Relaxed point defects in BaSrZr2O6 (Pmc21)

Each is one defect in a periodic cell, named by the atoms that it adds and removes. Nearby atoms may have rearranged, and its site needn't be the most stable one. Unless it was free, the lattice is the bulk crystal's, which may come from another functional.

One O vacancy (Ba8O47Sr8Zr16, charge +2), loosely relaxed in r2SCAN:
79
Lattice="-8.2982 5.8949 -5.888 -8.2982 5.8949 5.888 8.2982 5.8949 -5.888" pbc="T T T"
Zr -2.107 10.317 -8.843
O 0.007 10.569 -8.818
O -5.917 11.827 -7.404
O -2.38 11.826 -7.404
O -1.903 8.894 -7.323
O 1.942 8.88 -7.323
O -4.149 7.63 -6.091
Sr -4.148 10.257 -6.051
O -8.295 7.157 -5.873
O -0.003 7.16 -5.872
Zr -6.177 7.366 -5.912
Zr -2.12 7.367 -5.911
Zr 2.137 7.367 -5.897
Zr 6.161 7.367 -5.898
Ba 0.032 10.295 -5.918
Zr -6.165 13.261 -5.903
Zr -2.132 13.261 -5.903
O -4.148 13.683 -5.87
O 4.149 7.788 -5.769
Ba -8.264 16.178 -5.845
O -5.938 5.855 -4.469
O -2.361 5.853 -4.47
O 2.352 5.862 -4.455
O 5.947 5.86 -4.457
O -10.169 8.792 -4.374
O 1.872 8.793 -4.373
O -5.809 11.716 -4.433
O -2.487 11.714 -4.434
O -10.164 14.736 -4.415
O -6.392 14.678 -4.366
O -6.047 8.836 -4.341
O -2.248 8.834 -4.34
O 4.15 4.031 -2.968
Zr -6.184 4.41 -2.956
Zr -2.113 4.41 -2.957
Zr 2.108 4.423 -2.955
Sr -4.148 7.261 -3
Sr 4.15 7.354 -3
Zr -10.435 10.288 -2.961
Sr -4.148 13.336 -3.025
O -4.149 4.095 -2.947
O -0.006 4.673 -2.931
Ba -8.292 7.378 -2.943
Ba -0.005 7.373 -2.943
Zr -6.3 10.356 -2.946
Zr -1.998 10.356 -2.946
O -8.244 10.501 -2.924
O -0.054 10.501 -2.922
Ba -8.335 13.324 -2.936
O -5.913 5.939 -1.516
O -2.383 5.938 -1.516
O -5.991 8.916 -1.488
O -2.298 8.913 -1.488
O -14.306 11.812 -1.526
O -10.587 11.812 -1.526
O -5.805 11.81 -1.546
O -2.496 11.806 -1.545
O -1.942 2.983 -1.438
O 1.903 2.998 -1.436
O -10.217 8.873 -1.44
O 1.919 8.873 -1.44
Sr -4.147 4.443 -0.065
O -8.292 7.168 -0.065
O -0.004 7.167 -0.064
Ba -0.032 4.397 -0.031
Zr -6.164 7.37 -0.001
Zr -2.132 7.367 0
Sr -12.447 10.339 -0.044
Ba -8.328 10.285 0.042
Sr -4.151 10.241 0.105
O -4.148 7.62 0.292
O -6.054 5.835 1.424
O -2.247 5.833 1.423
O -10.203 8.785 1.519
O -6.431 8.842 1.474
O -4.15 4.079 2.933
Zr -6.162 4.394 2.927
Sr -4.148 7.341 2.938
Ba -8.265 7.429 2.951

One O vacancy (Ba8O47Sr8Zr16), relaxed in r2SCAN:
79
Lattice="-8.2982 5.8949 -5.888 -8.2982 5.8949 5.888 8.2982 5.8949 -5.888" pbc="T T T"
O -4.15 9.926 -8.809
Zr -2.112 10.314 -8.844
O 0.002 10.576 -8.834
O -5.916 11.876 -7.452
O -2.383 11.877 -7.452
O -1.915 8.924 -7.283
O 1.906 8.927 -7.277
Sr -4.149 10.299 -5.987
O -8.294 7.126 -5.884
O -0.005 7.128 -5.883
Zr -6.181 7.364 -5.909
Zr -2.119 7.363 -5.91
Zr 2.118 7.37 -5.903
Zr 6.179 7.371 -5.902
O -4.15 7.723 -5.875
Ba -8.29 10.288 -5.852
Ba -0.008 10.287 -5.854
Zr -6.181 13.266 -5.906
Zr -2.119 13.267 -5.907
Ba -8.312 16.173 -5.875
O 4.149 7.759 -5.823
O -4.15 13.651 -5.813
O -5.918 5.807 -4.509
O -2.381 5.806 -4.51
O 2.37 5.818 -4.5
O 5.927 5.818 -4.499
O -5.938 11.711 -4.503
O -2.363 11.711 -4.503
O -10.208 8.755 -4.335
O -6.306 8.765 -4.325
O -1.994 8.765 -4.327
O 1.909 8.754 -4.336
O -10.189 14.665 -4.346
O -6.398 14.657 -4.34
Sr -4.149 7.326 -3.066
Zr -6.183 4.412 -2.959
Zr -2.117 4.412 -2.959
Zr 2.111 4.419 -2.956
Sr 4.148 7.368 -3.047
Zr -10.406 10.305 -2.96
Zr -6.135 10.319 -2.956
Zr -2.168 10.32 -2.956
Sr -4.15 13.248 -3.049
O -4.15 4.032 -2.878
O -0.003 4.681 -2.946
Ba -8.28 7.411 -2.923
Ba -0.019 7.41 -2.924
O -12.449 9.945 -2.899
O -8.287 10.544 -2.947
O -0.014 10.54 -2.947
Ba -8.294 13.278 -2.92
O -5.91 5.981 -1.562
O -2.391 5.979 -1.561
O -14.232 11.872 -1.568
O -10.665 11.872 -1.568
O -5.919 11.873 -1.564
O -2.38 11.874 -1.564
O -1.908 3.032 -1.388
O 1.913 3.03 -1.394
O -10.223 8.927 -1.391
O -6.273 8.935 -1.406
O -2.028 8.933 -1.406
O 1.923 8.927 -1.391
Sr -4.151 4.425 -0.099
Sr -12.449 10.32 -0.11
O -8.293 7.138 -0.04
O -0.007 7.14 -0.04
Zr -6.175 7.365 -0.011
Zr -2.125 7.364 -0.01
Ba -8.284 10.279 0.012
Sr -4.151 10.294 -0.025
O -4.15 7.725 0.147
O -5.95 5.805 1.379
O -2.352 5.804 1.379
O -10.199 8.763 1.547
O -6.409 8.771 1.541
Zr -6.193 4.41 2.928
Sr -4.15 7.355 2.854
Ba -8.304 7.384 2.967

One O vacancy (Ba8O47Sr8Zr16, charge +1, atomic moments summing to 0.4 μB), loosely relaxed in r2SCAN:
79
Lattice="-8.2982 5.8949 -5.888 -8.2982 5.8949 5.888 8.2982 5.8949 -5.888" pbc="T T T"
Zr -2.117 10.318 -8.834
O 0.002 10.493 -8.709
O 2.148 8.835 -7.375
O -5.855 11.82 -7.399
O -2.443 11.851 -7.432
O -6.193 8.861 -7.347
O -2.097 8.927 -7.253
O -6.162 14.776 -7.33
O -0.027 7.232 -5.988
Zr -2.149 7.299 -5.963
Zr -6.17 7.376 -5.887
Zr 2.121 7.366 -5.896
Zr 6.188 7.376 -5.885
Sr -4.16 10.325 -5.902
Ba 0.019 10.305 -5.891
Zr -6.185 13.253 -5.899
Zr -2.117 13.258 -5.901
Ba -8.283 16.182 -5.871
O -4.124 7.728 -5.582
O 4.152 7.674 -5.648
O -4.144 13.544 -5.621
O -6.109 5.868 -4.455
O 2.223 5.861 -4.455
O 6.088 5.863 -4.458
O -2.173 11.667 -4.514
O -2.168 5.994 -4.357
O -10.13 8.831 -4.417
O -6.499 8.823 -4.41
O 1.845 8.825 -4.411
O -6.102 11.772 -4.439
O -10.137 14.726 -4.419
O -6.449 14.717 -4.409
O -4.121 9.946 -3.274
O -4.144 4.135 -3.239
O 4.153 4.09 -3.18
Zr -6.184 4.425 -2.953
Zr -2.117 4.419 -2.95
Sr -4.154 7.355 -2.957
Ba 0.014 7.369 -2.95
Sr 4.141 7.391 -3.002
Zr -10.407 10.299 -2.965
Zr -6.169 10.301 -2.965
Ba -8.286 13.281 -2.966
Sr -4.204 13.342 -2.98
Zr 2.115 4.42 -2.944
Ba -8.298 7.375 -2.948
Zr -2.149 10.38 -2.89
O -0.029 10.456 -2.866
O 0.004 4.599 -2.82
O -8.297 10.512 -2.81
O -2.093 8.767 -1.588
O -2.121 2.928 -1.494
O -5.858 5.901 -1.494
O -10.413 8.876 -1.451
O -6.188 8.858 -1.47
O -14.153 11.818 -1.506
O -10.771 11.818 -1.493
O -5.857 11.798 -1.502
O -2.476 11.78 -1.498
O -2.447 5.848 -1.443
O -0.001 1.273 -0.158
O -8.294 7.186 -0.142
O 0.002 7.184 -0.142
Sr -4.154 4.395 0.032
Ba 0.002 4.401 -0.001
Zr -6.183 7.364 -0.018
Zr -2.116 7.358 -0.017
Sr -12.506 10.235 0.013
Ba -8.277 10.281 0.008
Sr -4.19 10.302 0.081
O -4.144 7.696 0.205
O -6.068 5.888 1.455
O -2.213 5.901 1.474
O -10.124 8.831 1.471
O -6.442 8.826 1.477
O -4.146 4.105 2.687
Sr -4.19 7.379 2.829
Zr -6.178 4.417 2.934
Ba -8.279 7.396 2.93
